Relaxed structures from a DFT study of Cd on In's site at the coherent twin boundary on (111) in InP (F-43m); a rotation twin

They can include metastable forms, forms that only their symmetry keeps from distorting, and reference structures, such as a clean host or a free molecule. Many lattices were held, and may come from another functional. Learned potentials proposed many of the starting structures, and made any amorphous part.

A periodic cell with the fault and a point defect at one site (1 Cd, 119 In and 120 P atoms, charge -1), relaxed in r2SCAN:
240
Lattice="12.6145 -7.283 0 0 14.566 0 0 0 34.3467" pbc="T T T"
In 6.304 -3.641 0.002
In 10.508 -3.64 -0.003
In 0.002 0 0.012
In 4.203 0 0.011
In 8.407 0.002 0.003
In 2.102 3.639 0.011
In 6.311 3.643 -0.003
In 10.515 3.642 0.003
In 0 7.279 0.003
In 4.205 7.28 0.004
In 8.412 7.284 0.004
In 2.102 10.92 -0.003
P 6.303 -3.638 2.571
P 10.508 -3.639 2.562
P 0.008 0.005 2.576
P 4.198 0.004 2.575
P 8.405 0.002 2.572
P 2.103 3.633 2.575
P 6.311 3.644 2.562
P 10.517 3.644 2.572
P 0.001 7.277 2.572
P 4.205 7.278 2.573
P 8.414 7.286 2.573
P 2.103 10.92 2.562
In 8.408 -4.85 3.432
In 6.298 -1.208 3.438
In 10.507 -1.216 3.432
In 8.411 2.433 3.432
In 2.103 6.057 3.438
In 6.313 6.067 3.432
In 10.523 6.075 3.438
In 0.005 9.707 3.432
In 4.201 9.707 3.432
In 12.606 -4.849 3.461
In 4.215 2.433 3.46
In 2.103 13.341 3.461
P 8.404 -4.852 6.003
P 2.105 -1.202 6.005
P 6.299 -1.208 6.009
P 10.507 -1.209 6.002
P 0.012 2.422 6.003
P 4.196 2.423 6.004
P 8.418 2.431 6.002
P 2.104 6.058 6.009
P 6.313 6.075 6.002
P 10.522 6.075 6.008
P -0.001 9.704 6.002
P 4.207 9.704 6.003
In 10.533 -6.044 6.843
In 12.604 -2.456 6.844
In 6.289 1.239 6.843
In 4.217 4.827 6.844
In 0.032 12.144 6.843
In 4.176 12.144 6.844
In 8.402 -2.422 6.854
Cd 2.104 1.215 6.864
In 10.513 1.214 6.859
In 8.419 4.861 6.853
In 2.103 8.488 6.853
In 6.308 8.497 6.859
P 10.519 -6.063 9.436
P 4.197 -2.424 9.437
P 8.408 -2.426 9.44
P 12.613 -2.436 9.437
P 2.103 1.214 9.436
P 6.301 1.221 9.436
P 10.513 1.214 9.444
P 4.207 4.847 9.437
P 8.412 4.857 9.44
P 2.103 8.495 9.44
P 6.308 8.498 9.444
P 0.009 12.141 9.436
In 8.417 -4.857 10.287
In 2.102 -1.182 10.296
In 6.3 -1.209 10.28
In 10.518 -1.218 10.287
In 0.028 2.412 10.295
In 4.178 2.413 10.296
In 8.403 2.426 10.287
In 2.102 6.061 10.279
In 6.302 6.065 10.287
In 10.52 6.074 10.279
In 0.002 9.718 10.287
In 4.204 9.718 10.287
P 8.409 -4.852 12.87
P 12.608 -4.851 12.88
P 6.304 -1.211 12.865
P 10.509 -1.213 12.87
P 4.212 2.432 12.881
P 8.411 2.431 12.87
P 2.103 6.066 12.865
P 6.31 6.07 12.87
P 10.516 6.071 12.865
P 0.001 9.709 12.87
P 4.203 9.709 12.87
P 2.102 13.345 12.881
In 6.304 -3.638 13.719
In 10.51 -3.64 13.729
In 0.003 0.003 13.724
In 4.201 0.003 13.724
In 8.406 0.002 13.72
In 2.102 3.638 13.724
In 6.31 3.644 13.729
In 10.514 3.645 13.72
In 0.001 7.28 13.719
In 4.204 7.28 13.719
In 8.413 7.284 13.72
In 2.102 10.923 13.729
P 6.306 -3.64 16.302
P 10.509 -3.639 16.31
P -0.001 0 16.307
P 4.206 0 16.307
P 8.409 0.001 16.303
P 2.103 3.643 16.307
P 6.311 3.644 16.31
P 10.514 3.643 16.303
P 0 7.282 16.302
P 4.205 7.282 16.302
P 8.411 7.284 16.303
P 2.103 10.921 16.31
In 10.512 -6.068 17.161
In 4.204 -2.427 17.161
In 8.406 -2.425 17.161
In 2.102 1.214 17.16
In 6.307 1.215 17.161
In 10.512 1.214 17.157
In 0 4.855 17.161
In 4.205 4.856 17.161
In 8.413 4.858 17.161
In 2.102 8.494 17.161
In 6.307 8.497 17.157
In 0.001 12.139 17.161
P 10.512 -6.069 19.74
P 4.205 -2.428 19.74
P 8.408 -2.427 19.741
P 2.103 1.214 19.739
P 6.308 1.214 19.74
P 10.512 1.214 19.738
P 0 4.856 19.74
P 4.205 4.856 19.74
P 8.411 4.857 19.741
P 2.102 8.495 19.741
P 6.307 8.497 19.737
P 0 12.138 19.74
In 8.409 -4.855 20.596
In 2.103 -1.214 20.596
In 6.306 -1.213 20.598
In 10.511 -1.213 20.596
In 0 2.428 20.596
In 4.205 2.428 20.596
In 8.411 2.428 20.596
In 2.102 6.068 20.598
In 6.308 6.07 20.596
In 10.513 6.07 20.598
In 0 9.71 20.596
In 4.205 9.71 20.596
P 8.409 -4.855 23.172
P 2.102 -1.214 23.172
P 6.307 -1.214 23.174
P 10.512 -1.214 23.173
P -0.001 2.428 23.172
P 4.205 2.428 23.172
P 8.41 2.428 23.173
P 2.102 6.069 23.174
P 6.307 6.069 23.172
P 10.512 6.069 23.174
P 0 9.71 23.173
P 4.205 9.71 23.172
In 6.307 -3.642 24.037
In 10.511 -3.642 24.036
In 0 0 24.036
In 4.204 0 24.036
In 8.409 0 24.037
In 2.102 3.641 24.036
In 6.307 3.641 24.036
In 10.512 3.641 24.037
In -0.001 7.283 24.037
In 4.205 7.283 24.037
In 8.409 7.283 24.037
In 2.102 10.924 24.036
P 6.307 -3.643 26.617
P 10.512 -3.642 26.617
P 0.001 -0.001 26.617
P 4.204 -0.001 26.616
P 8.41 -0.001 26.617
P 2.103 3.64 26.617
P 6.308 3.641 26.617
P 10.513 3.64 26.617
P 0 7.282 26.618
P 4.205 7.282 26.617
P 8.41 7.282 26.617
P 2.103 10.923 26.617
In 8.41 -4.856 27.478
In 2.103 -1.215 27.477
In 6.307 -1.214 27.476
In 10.512 -1.215 27.478
In 0 2.427 27.478
In 4.205 2.427 27.478
In 8.41 2.427 27.478
In 2.103 6.067 27.476
In 6.308 6.068 27.478
In 10.513 6.069 27.476
In 0 9.709 27.478
In 4.205 9.709 27.478
P 2.102 -1.215 30.048
P 6.306 -1.214 30.047
P 10.512 -1.215 30.05
P 0 2.426 30.049
P 4.204 2.426 30.049
P 8.41 2.427 30.05
P 2.102 6.066 30.047
P 6.307 6.068 30.049
P 10.513 6.069 30.047
P 0 9.709 30.05
P 4.204 9.709 30.049
P 8.409 9.709 30.05
In 10.512 -6.07 30.914
In 4.204 -2.429 30.913
In 8.408 -2.428 30.912
In 2.102 1.213 30.915
In 6.307 1.212 30.913
In 10.512 1.213 30.915
In 0 4.853 30.913
In 4.205 4.854 30.914
In 8.412 4.855 30.912
In 2.102 8.493 30.912
In 6.307 8.495 30.915
In 0 12.137 30.914
P 10.514 -6.07 33.483
P 4.203 -2.426 33.482
P 8.405 -2.426 33.481
P 2.102 1.213 33.484
P 6.305 1.214 33.482
P 10.512 1.213 33.485
P 0.001 4.852 33.483
P 4.204 4.853 33.483
P 8.414 4.857 33.481
P 2.102 8.491 33.481
P 6.307 8.496 33.485
P 0.001 12.14 33.483

A periodic cell with the fault and a point defect at one site (1 Cd, 119 In and 120 P atoms, charge -1), relaxed in r2SCAN:
240
Lattice="12.6145 -7.283 0 0 14.566 0 0 0 34.3467" pbc="T T T"
In 6.308 -3.644 -0.002
In 10.513 -3.642 -0.001
In 0.002 -0.001 0
In 4.206 0 0.002
In 8.411 -0.001 0
In 2.105 3.64 0.002
In 6.308 3.64 0.001
In 10.514 3.641 -0.001
In 0 7.282 -0.002
In 4.206 7.281 0.001
In 8.412 7.282 -0.001
In 2.104 10.922 -0.001
P 10.513 -3.642 2.568
P 0.003 -0.001 2.569
P 4.207 0.001 2.571
P 8.41 -0.001 2.57
P 2.107 3.638 2.571
P 6.306 3.638 2.57
P 10.514 3.641 2.568
P 0 7.281 2.567
P 4.207 7.28 2.57
P 8.413 7.281 2.568
P 2.105 10.921 2.568
P 6.309 10.921 2.567
In 8.411 -4.857 3.434
In 2.106 -1.217 3.435
In 6.307 -1.217 3.435
In 10.513 -1.215 3.436
In 0.002 2.428 3.435
In 8.411 2.428 3.435
In 2.102 6.066 3.435
In 6.311 6.066 3.435
In 10.515 6.068 3.436
In 0.002 9.708 3.434
In 4.207 9.708 3.436
In 4.207 2.426 3.456
P 8.411 -4.857 6.002
P 2.105 -1.216 5.999
P 6.308 -1.215 6
P 10.514 -1.216 6.004
P 0.002 2.426 5.999
P 4.206 2.425 6.016
P 8.41 2.426 5.999
P 2.104 6.066 5.999
P 6.309 6.066 6
P 10.514 6.067 6.004
P 0.002 9.708 6.002
P 4.207 9.709 6.005
In 10.516 -6.069 6.871
In 4.206 -2.427 6.874
In 8.409 -2.428 6.871
In 2.098 1.208 6.897
In 6.314 1.209 6.898
In 10.511 1.214 6.871
In 0.004 4.852 6.874
In 4.207 4.86 6.897
In 8.41 4.852 6.874
In 2.104 8.492 6.871
In 6.31 8.492 6.871
In 0.004 12.137 6.871
P 8.416 -2.434 9.448
P 2.111 1.217 9.448
P 6.298 1.218 9.448
P 10.52 1.21 9.448
P 4.206 4.845 9.447
P 12.609 4.848 9.448
P 2.101 8.503 9.448
P 6.311 8.503 9.448
P 10.505 8.494 9.448
P 4.205 -2.418 9.452
P 0.011 4.848 9.451
P 8.401 4.848 9.451
In 8.41 -4.856 10.299
In 2.091 -1.186 10.281
In 6.319 -1.186 10.281
In 10.522 -1.221 10.291
In 0.02 2.402 10.281
Cd 4.203 2.428 10.3
In 8.391 2.402 10.281
In 2.134 6.063 10.282
In 6.278 6.063 10.282
In 10.503 6.063 10.291
In 0 9.709 10.299
In 4.205 9.719 10.291
P 8.41 -4.856 12.877
P 2.111 -1.21 12.868
P 6.3 -1.21 12.868
P 10.511 -1.214 12.872
P 0.008 2.432 12.868
P 4.205 2.428 12.865
P 8.402 2.432 12.868
P 2.103 6.059 12.868
P 6.308 6.06 12.868
P 10.513 6.07 12.872
P 0 9.71 12.877
P 4.205 9.708 12.872
In 6.305 -3.634 13.718
In 10.52 -3.645 13.719
In 0.007 0.004 13.715
In 4.205 0.033 13.726
In 8.402 0.004 13.715
In 2.131 3.624 13.726
In 6.279 3.625 13.726
In 10.504 3.639 13.719
In 0.006 7.276 13.719
In 4.205 7.274 13.715
In 8.404 7.277 13.719
In 2.104 10.932 13.719
P 10.51 -3.639 16.303
P 0.002 0.002 16.301
P 4.204 -0.007 16.313
P 8.406 0.002 16.301
P 12.611 0 16.303
P 2.095 3.647 16.313
P 6.313 3.646 16.313
P 10.512 3.644 16.303
P 4.204 7.281 16.301
P 8.411 7.284 16.303
P 2.103 10.923 16.303
P 6.305 10.923 16.302
In 10.514 -6.067 17.153
In 8.406 -2.426 17.153
In 12.611 -2.425 17.163
In 2.106 1.217 17.157
In 6.303 1.217 17.157
In 10.508 1.216 17.153
In 4.204 4.852 17.157
In 8.411 4.858 17.162
In 2.101 8.495 17.153
In 6.306 8.495 17.153
In 0.001 12.141 17.153
In 4.204 12.136 17.162
P 10.511 -6.067 19.736
P 8.407 -2.426 19.736
P 12.61 -2.424 19.743
P 2.1 1.215 19.74
P 6.306 1.215 19.74
P 10.509 1.216 19.736
P 4.203 4.858 19.74
P 8.411 4.859 19.743
P 2.101 8.497 19.736
P 6.306 8.497 19.736
P -0.001 12.14 19.736
P 4.203 12.136 19.743
In 8.408 -4.854 20.59
In 12.613 -4.853 20.593
In 2.101 -1.212 20.593
In 6.305 -1.213 20.593
In 10.507 -1.21 20.594
In 4.203 2.429 20.593
In 8.408 2.43 20.593
In 12.613 2.429 20.59
In 2.1 6.07 20.593
In 6.306 6.07 20.593
In 10.513 6.073 20.594
In 4.203 9.709 20.594
P 8.408 -4.854 23.169
P 12.613 -4.853 23.172
P 2.101 -1.212 23.172
P 6.306 -1.212 23.172
P 10.509 -1.211 23.172
P 4.203 2.429 23.172
P 8.408 2.429 23.172
P 12.613 2.429 23.169
P 2.101 6.071 23.172
P 6.306 6.071 23.172
P 10.512 6.072 23.172
P 4.203 9.711 23.172
In 6.306 -3.641 24.032
In 10.51 -3.64 24.032
In -0.001 0.002 24.034
In 4.203 0.001 24.033
In 8.407 0.002 24.034
In 12.612 0.002 24.032
In 2.101 3.643 24.033
In 6.306 3.643 24.033
In 10.511 3.643 24.032
In 4.203 7.284 24.034
In 8.408 7.285 24.032
In 2.101 10.925 24.032
P 6.306 -3.64 26.616
P 10.511 -3.64 26.616
P -0.001 0.001 26.617
P 4.204 0.001 26.616
P 8.408 0.001 26.617
P 2.101 3.643 26.616
P 6.306 3.643 26.616
P 10.511 3.643 26.616
P -0.001 7.284 26.616
P 4.204 7.284 26.617
P 8.409 7.284 26.616
P 2.101 10.926 26.616
In 8.409 -4.854 27.474
In 2.102 -1.213 27.474
In 6.306 -1.213 27.474
In 10.512 -1.213 27.474
In -0.001 2.429 27.474
In 4.204 2.429 27.475
In 8.409 2.429 27.474
In 2.101 6.07 27.474
In 6.307 6.07 27.474
In 10.511 6.07 27.474
In -0.001 9.712 27.474
In 4.204 9.712 27.474
P 8.41 -4.855 30.048
P 2.103 -1.214 30.048
P 6.307 -1.214 30.048
P 10.512 -1.214 30.048
P 0 2.428 30.048
P 4.205 2.428 30.048
P 8.409 2.428 30.048
P 2.102 6.069 30.048
P 6.307 6.069 30.048
P 10.512 6.069 30.048
P 0 9.711 30.048
P 4.205 9.711 30.048
In 10.512 -6.069 30.91
In 4.205 -2.427 30.91
In 8.41 -2.427 30.909
In 2.103 1.214 30.91
In 6.307 1.214 30.91
In 10.512 1.214 30.909
In 0 4.855 30.91
In 4.205 4.855 30.91
In 8.41 4.855 30.91
In 2.103 8.497 30.909
In 6.307 8.497 30.909
In 0 12.139 30.909
P 10.514 -6.07 33.481
P 4.206 -2.428 33.482
P 8.41 -2.428 33.481
P 2.104 1.213 33.482
P 6.308 1.213 33.482
P 10.512 1.213 33.481
P 0.002 4.854 33.482
P 4.206 4.854 33.482
P 8.411 4.854 33.482
P 2.104 8.495 33.481
P 6.309 8.495 33.481
P 0.002 12.137 33.481

A periodic cell with the fault and a point defect at one site (1 Cd, 119 In and 120 P atoms, charge -1), relaxed in r2SCAN:
240
Lattice="12.6145 -7.283 0 0 14.566 0 0 0 34.3467" pbc="T T T"
In 10.511 -3.635 -0.001
In 0.01 0.006 0.005
In 4.205 -0.011 0.029
In 8.399 0.006 0.004
In 12.609 -0.001 -0.002
In 2.092 3.648 0.028
In 6.317 3.648 0.028
In 10.513 3.647 -0.001
In 4.205 7.271 0.004
In 8.415 7.281 -0.001
In 2.106 10.921 -0.001
In 6.303 10.921 -0.001
P 10.506 -3.638 2.57
P 0.011 0.006 2.576
P 4.206 0.014 2.573
P 8.4 0.006 2.575
P 12.609 0.004 2.57
P 2.115 3.635 2.572
P 6.298 3.636 2.572
P 10.52 3.645 2.57
P 4.205 7.272 2.575
P 8.416 7.288 2.57
P 2.103 10.918 2.57
P 6.309 10.918 2.57
In 8.41 -4.855 3.42
In 2.135 -1.208 3.406
In 6.277 -1.207 3.406
In 10.503 -1.208 3.417
Cd 4.208 2.431 3.429
In 0.021 2.452 3.407
In 8.391 2.452 3.406
In 2.093 6.04 3.406
In 6.319 6.04 3.406
In 10.523 6.075 3.417
In 0.001 9.711 3.421
In 4.206 9.7 3.417
P 8.412 -4.856 5.999
P 2.105 -1.206 5.993
P 6.309 -1.206 5.992
P 10.515 -1.215 5.998
P 0.009 2.424 5.993
P 4.207 2.428 5.992
P 8.405 2.423 5.992
P 2.111 6.065 5.992
P 6.302 6.065 5.992
P 10.512 6.068 5.998
P 0.002 9.71 5.999
P 4.207 9.712 5.998
In 10.522 -6.066 6.847
In 4.207 -2.42 6.846
In 8.405 -2.423 6.848
In 10.507 1.217 6.848
In 0.009 4.851 6.846
In 8.405 4.851 6.846
In 2.105 8.488 6.847
In 6.309 8.488 6.848
In 0.009 12.143 6.848
In 2.132 1.23 6.855
In 6.282 1.23 6.855
In 4.207 4.823 6.855
P 10.515 -6.07 9.438
P 4.207 -2.427 9.438
P 8.412 -2.428 9.438
P 2.1 1.211 9.448
P 6.314 1.211 9.448
P 10.514 1.214 9.438
P 0.003 4.854 9.438
P 4.207 4.86 9.448
P 8.411 4.854 9.438
P 2.105 8.496 9.438
P 6.31 8.496 9.438
P 0.003 12.137 9.438
In 8.412 -4.856 10.288
In 2.104 -1.215 10.293
In 6.31 -1.215 10.293
In 10.515 -1.215 10.287
In 0.002 2.427 10.293
In 4.207 2.427 10.286
In 8.412 2.427 10.293
In 2.105 6.068 10.293
In 6.309 6.068 10.293
In 10.513 6.068 10.287
In 0.002 9.71 10.288
In 4.207 9.711 10.287
P 8.412 -4.856 12.87
P 2.105 -1.216 12.874
P 6.308 -1.216 12.874
P 10.513 -1.214 12.869
P 0 2.429 12.874
P 4.207 2.427 12.87
P 8.413 2.428 12.874
P 2.102 6.069 12.874
P 6.311 6.069 12.874
P 10.515 6.069 12.869
P 0.002 9.71 12.87
P 4.206 9.709 12.869
In 10.512 -3.641 13.726
In 0.002 0 13.725
In 4.206 0.001 13.726
In 8.41 0 13.725
In 2.105 3.64 13.726
In 6.308 3.64 13.726
In 10.515 3.642 13.726
In 0 7.283 13.726
In 4.206 7.282 13.725
In 8.413 7.283 13.726
In 2.104 10.922 13.726
In 6.308 10.922 13.726
P 6.308 -3.643 16.306
P 10.512 -3.641 16.306
P 0.001 0 16.305
P 4.206 -0.001 16.306
P 8.41 0 16.305
P 2.103 3.641 16.306
P 6.308 3.641 16.306
P 10.514 3.642 16.306
P 0 7.283 16.305
P 4.206 7.282 16.305
P 8.411 7.283 16.306
P 2.103 10.923 16.306
In 10.513 -6.069 17.163
In 4.206 -2.429 17.162
In 8.41 -2.428 17.163
In 2.103 1.213 17.163
In 6.308 1.213 17.163
In 10.512 1.214 17.163
In 0 4.855 17.162
In 4.205 4.855 17.163
In 8.41 4.855 17.162
In 2.103 8.496 17.163
In 6.308 8.496 17.163
In 0.001 12.138 17.163
P 10.512 -6.069 19.74
P 4.204 -2.428 19.739
P 8.409 -2.428 19.74
P 2.102 1.214 19.74
P 6.307 1.214 19.74
P 10.511 1.214 19.74
P -0.001 4.855 19.739
P 4.204 4.855 19.74
P 8.409 4.856 19.74
P 2.102 8.497 19.74
P 6.307 8.497 19.74
P 0 12.138 19.74
In 8.409 -4.855 20.6
In 2.102 -1.214 20.599
In 6.306 -1.214 20.599
In 10.511 -1.214 20.6
In -0.001 2.428 20.599
In 4.204 2.428 20.599
In 8.409 2.428 20.599
In 2.101 6.069 20.599
In 6.307 6.069 20.6
In 10.511 6.069 20.6
In -0.001 9.711 20.6
In 4.204 9.711 20.6
P 8.408 -4.855 23.173
P 12.613 -4.854 23.173
P 2.101 -1.214 23.173
P 6.305 -1.214 23.173
P 10.51 -1.214 23.173
P 4.203 2.428 23.173
P 8.408 2.428 23.173
P 12.613 2.428 23.173
P 2.1 6.069 23.173
P 6.306 6.069 23.173
P 10.51 6.069 23.173
P 4.203 9.711 23.173
In 6.306 -3.641 24.04
In 10.51 -3.641 24.04
In -0.001 0 24.038
In 4.203 0.001 24.04
In 8.407 0 24.038
In 12.613 0 24.04
In 2.101 3.642 24.04
In 6.305 3.642 24.04
In 10.51 3.642 24.04
In 4.203 7.283 24.038
In 8.408 7.283 24.04
In 2.1 10.925 24.04
P 6.305 -3.641 26.619
P 10.51 -3.641 26.618
P -0.001 0.001 26.616
P 4.203 0.001 26.618
P 8.406 0.001 26.616
P 12.613 0.001 26.618
P 2.101 3.642 26.618
P 6.305 3.642 26.618
P 10.51 3.642 26.618
P 4.203 7.282 26.616
P 8.408 7.283 26.618
P 2.1 10.925 26.618
In 8.408 -4.855 27.482
In 2.101 -1.213 27.481
In 6.305 -1.213 27.481
In 10.508 -1.212 27.479
In -0.001 2.428 27.481
In 4.203 2.428 27.483
In 8.407 2.428 27.481
In 12.613 2.428 27.482
In 2.101 6.069 27.481
In 6.305 6.069 27.481
In 10.512 6.071 27.479
In 4.203 9.709 27.479
P 2.102 -1.212 30.05
P 6.305 -1.212 30.05
P 10.507 -1.211 30.047
P 0.001 2.428 30.05
P 8.406 2.428 30.05
P 2.102 6.068 30.05
P 6.305 6.068 30.05
P 10.515 6.072 30.048
P 4.203 9.707 30.047
P 8.408 -4.855 30.052
P 4.203 2.428 30.051
P 12.613 2.428 30.052
In 10.513 -6.067 30.916
In 8.406 -2.426 30.916
In 12.61 -2.425 30.91
In 2.103 1.215 30.925
In 6.304 1.215 30.925
In 10.508 1.216 30.916
In 4.204 4.854 30.925
In 8.412 4.858 30.911
In 2.101 8.494 30.916
In 6.306 8.494 30.916
In 0.001 12.14 30.916
In 4.204 12.135 30.911
P 10.516 -6.066 33.486
P 8.405 -2.425 33.485
P 12.61 -2.425 33.475
P 2.11 1.219 33.489
P 6.299 1.219 33.489
P 10.507 1.217 33.485
P 4.204 4.847 33.489
P 8.413 4.858 33.475
P 2.102 8.492 33.485
P 6.307 8.492 33.485
P 0.004 12.141 33.486
P 4.204 12.134 33.475

A periodic cell with the fault and a point defect at one site (1 Cd, 119 In and 120 P atoms, charge -1), relaxed in r2SCAN:
240
Lattice="12.6145 -7.283 0 0 14.566 0 0 0 34.3467" pbc="T T T"
In 6.307 -3.642 -0.003
In 10.512 -3.642 -0.003
In 0 0 -0.003
In 4.205 0 -0.003
In 2.102 3.642 -0.003
In 6.307 3.641 -0.003
In 10.512 3.642 -0.003
In 0 7.283 -0.003
In 8.41 7.283 -0.003
In 2.102 10.925 -0.003
P 6.307 -3.642 2.569
P 10.512 -3.642 2.569
P 0 0 2.569
P 4.204 0 2.569
P 8.409 0 2.566
P 2.102 3.641 2.569
P 6.306 3.641 2.569
P 10.512 3.642 2.569
P -0.001 7.283 2.569
P 4.205 7.283 2.566
P 8.41 7.283 2.569
P 2.102 10.925 2.569
In 8.41 -4.855 3.434
In 2.102 -1.213 3.436
In 6.308 -1.213 3.432
In 10.511 -1.213 3.432
In 0 2.427 3.435
In 4.204 2.428 3.434
In 8.409 2.427 3.432
In 2.103 6.07 3.432
In 6.306 6.07 3.432
In 10.513 6.07 3.435
In 0 9.711 3.434
In 4.204 9.71 3.432
P 8.411 -4.856 6.003
P 2.101 -1.214 6.004
P 6.309 -1.213 6
P 10.51 -1.212 6
P -0.001 2.428 6.003
P 4.202 2.427 6.003
P 8.408 2.425 6
P 2.103 6.071 6
P 6.304 6.069 6
P 10.512 6.069 6.003
P -0.001 9.713 6.003
P 4.205 9.709 6
In 10.513 -6.07 6.881
In 4.207 -2.429 6.868
In 8.41 -2.428 6.873
In 2.101 1.213 6.881
In 6.305 1.214 6.873
In 10.512 1.215 6.873
In 0 4.858 6.867
In 4.203 4.854 6.873
In 8.407 4.854 6.867
In 2.101 8.499 6.873
In 6.308 8.496 6.873
In -0.001 12.14 6.881
P 4.208 -2.43 9.438
P 8.413 -2.43 9.448
P 6.302 1.211 9.448
P 10.511 1.219 9.448
P -0.001 4.861 9.437
P 4.199 4.853 9.448
P 8.404 4.853 9.437
P 2.101 8.502 9.448
P 6.31 8.494 9.448
P 10.519 -6.074 9.452
P 2.093 1.209 9.452
P -0.001 12.148 9.452
In 8.419 -4.861 10.312
In 12.613 -4.843 10.337
In 2.111 -1.219 10.337
In 6.307 -1.219 10.307
In 10.515 -1.21 10.307
In 4.193 2.421 10.313
In 8.403 2.429 10.307
In 2.097 6.073 10.307
In 6.305 6.064 10.307
In 10.5 6.063 10.337
In -0.001 9.723 10.313
In 4.209 9.712 10.307
P 8.419 -4.861 12.883
P 12.613 -4.867 12.88
P 2.089 -1.207 12.881
P 6.313 -1.216 12.878
P 10.51 -1.206 12.878
P 4.193 2.422 12.883
P 8.403 2.423 12.878
P 2.103 6.077 12.878
P 6.299 6.066 12.878
P 10.521 6.076 12.88
P -0.001 9.723 12.883
P 4.209 9.706 12.878
Cd 12.613 -7.282 13.735
In 6.315 -3.647 13.724
In 10.541 -3.646 13.714
In 4.183 -0.025 13.713
In 8.409 -0.001 13.729
In 2.07 3.637 13.713
In 6.297 3.635 13.723
In 10.499 3.671 13.713
In -0.001 7.294 13.724
In 4.204 7.283 13.729
In 8.428 7.259 13.714
In 2.112 10.954 13.713
P 10.512 -3.65 16.301
P 6.306 -3.641 16.305
P 0 0.001 16.299
P 4.197 0.004 16.3
P 8.409 0 16.308
P 2.102 3.633 16.3
P 6.309 3.642 16.304
P 10.519 3.645 16.301
P 0 7.281 16.305
P 4.204 7.282 16.308
P 8.416 7.287 16.301
P 2.095 10.929 16.301
In 4.198 -2.424 17.149
In 0 4.847 17.149
In 8.416 4.859 17.149
In 10.539 -6.086 17.159
In 8.415 -2.433 17.152
In 2.074 1.197 17.159
In 6.299 1.211 17.152
In 10.513 1.221 17.152
In 4.199 4.849 17.152
In 2.1 8.504 17.152
In 6.314 8.494 17.152
In -0.001 12.171 17.159
P 10.506 -6.066 19.746
P 4.203 -2.427 19.734
P 8.409 -2.428 19.736
P 2.109 1.217 19.746
P 6.309 1.215 19.736
P 10.514 1.212 19.736
P 0.001 4.852 19.735
P 4.207 4.854 19.736
P 8.413 4.856 19.735
P 2.102 8.495 19.736
P 6.307 8.498 19.736
P 0.001 12.13 19.746
In 8.408 -4.855 20.595
In 2.099 -1.212 20.591
In 6.306 -1.214 20.587
In 10.513 -1.217 20.587
In 0.001 2.423 20.591
In 4.208 2.428 20.595
In 8.412 2.428 20.587
In 2.103 6.066 20.587
In 6.31 6.069 20.587
In 10.516 6.071 20.591
In 0.001 9.707 20.595
In 4.204 9.712 20.587
P 8.407 -4.854 23.176
P 2.104 -1.215 23.173
P 6.307 -1.214 23.169
P 10.513 -1.215 23.169
P 0.001 2.428 23.173
P 4.209 2.429 23.176
P 8.411 2.428 23.169
P 2.103 6.067 23.169
P 6.309 6.069 23.169
P 10.512 6.068 23.173
P 0.001 9.707 23.176
P 4.205 9.71 23.169
In 6.305 -3.64 24.032
In 10.512 -3.642 24.031
In 0.001 -0.001 24.031
In 4.205 0 24.031
In 8.41 0 24.028
In 2.103 3.641 24.031
In 6.311 3.643 24.031
In 10.513 3.64 24.031
In 0.001 7.279 24.032
In 4.205 7.282 24.028
In 8.41 7.283 24.031
In 2.103 10.924 24.031
P 6.307 -3.641 26.617
P 10.513 -3.642 26.617
P 0.001 0 26.617
P 4.206 0 26.616
P 8.411 0 26.615
P 2.104 3.641 26.617
P 6.309 3.642 26.617
P 10.513 3.641 26.617
P 0.001 7.281 26.617
P 4.206 7.283 26.614
P 8.411 7.283 26.617
P 2.103 10.924 26.617
In 8.41 -4.855 27.471
In 2.103 -1.214 27.472
In 6.308 -1.213 27.472
In 10.512 -1.214 27.472
In 0.001 2.427 27.472
In 4.206 2.428 27.471
In 8.411 2.427 27.472
In 2.104 6.069 27.472
In 6.308 6.07 27.472
In 10.513 6.069 27.472
In 0.001 9.71 27.471
In 4.205 9.71 27.472
P 8.41 -4.856 30.048
P 2.103 -1.214 30.048
P 6.308 -1.214 30.048
P 10.512 -1.214 30.048
P 0 2.427 30.048
P 4.205 2.427 30.048
P 8.41 2.427 30.048
P 2.103 6.069 30.048
P 6.308 6.069 30.048
P 10.512 6.069 30.048
P 0 9.71 30.048
P 4.205 9.71 30.048
In 10.512 -6.069 30.907
In 4.205 -2.428 30.908
In 8.41 -2.428 30.907
In 2.103 1.214 30.907
In 6.308 1.214 30.907
In 10.513 1.214 30.908
In 0.001 4.855 30.908
In 4.205 4.855 30.907
In 8.41 4.855 30.907
In 2.103 8.497 30.908
In 6.308 8.497 30.907
In 0.001 12.138 30.907
P 10.512 -6.069 33.482
P 4.205 -2.428 33.482
P 8.41 -2.428 33.481
P 2.102 1.214 33.482
P 6.307 1.214 33.481
P 10.512 1.214 33.482
P 0 4.855 33.482
P 4.205 4.855 33.481
P 8.409 4.855 33.482
P 2.102 8.497 33.482
P 6.308 8.497 33.481
P 0 12.138 33.482
In 8.41 0 34.341
In 4.205 7.283 34.341
